Relaxed surfaces of LuTa2C3 (Immm)

Miller indices refer to the conventional cell with roughly a = 3.2 Å, b = 9.8 Å, c = 4.6 Å. A slab's termination, or an adsorbate's site, needn't be the most stable one. Unless it was free, the lattice is the bulk crystal's, which may come from another functional.

A (001) slab (15 C, 5 Lu and 10 Ta atoms), relaxed in r2SCAN:
30
Lattice="3.2162 0 0 0 9.7179 0 0 0 24.3643" pbc="T T F"
Lu 0 0 7.511
C 1.608 1.771 7.649
C 1.608 4.859 7.604
C 1.608 7.946 7.649
Ta 0 3.268 7.831
Ta 0 6.45 7.831
C 0 0 9.826
Ta 1.608 1.554 9.916
C 0 3.155 9.891
C 0 6.563 9.891
Ta 1.608 8.164 9.916
Lu 1.608 4.859 9.968
Lu 0 0 12.182
C 1.608 1.702 12.182
Ta 0 3.22 12.182
C 1.608 4.859 12.182
Ta 0 6.498 12.182
C 1.608 8.016 12.182
Ta 1.608 1.554 14.449
Lu 1.608 4.859 14.397
Ta 1.608 8.164 14.449
C 0 0 14.538
C 0 3.155 14.473
C 0 6.563 14.473
Ta 0 3.268 16.533
Ta 0 6.45 16.533
C 1.608 1.771 16.715
C 1.608 7.946 16.715
C 1.608 4.859 16.76
Lu 0 0 16.853

A (130) slab (15 C, 5 Lu and 10 Ta atoms), relaxed in r2SCAN:
30
Lattice="4.5621 0 0 -2.2811 6.8472 0 0 0 24.5058" pbc="T T F"
C 0 2.154 7.622
Lu 0 4.539 7.588
C 2.281 0.047 7.74
C 2.281 4.559 7.732
Ta 0 0.004 7.856
Ta 2.281 2.211 7.874
C 2.281 2.283 9.927
C 2.281 6.768 9.893
Lu 0 2.299 10.024
Ta 2.281 4.536 9.969
C 0 4.62 9.997
Ta 0 6.795 10.029
C 2.281 4.499 12.186
Ta 0 4.564 12.245
Lu 0 0 12.253
C 2.281 0 12.253
C 0 2.348 12.32
Ta 2.281 2.283 12.261
Ta 2.281 0.052 14.477
C 2.281 2.227 14.508
Ta 0 2.311 14.537
Lu 2.281 4.548 14.481
C 0 0.079 14.613
C 0 4.564 14.578
Ta 0 4.636 16.632
Ta 2.281 6.843 16.65
C 0 2.288 16.773
C 0 6.8 16.765
Lu 2.281 2.308 16.917
C 2.281 4.694 16.884
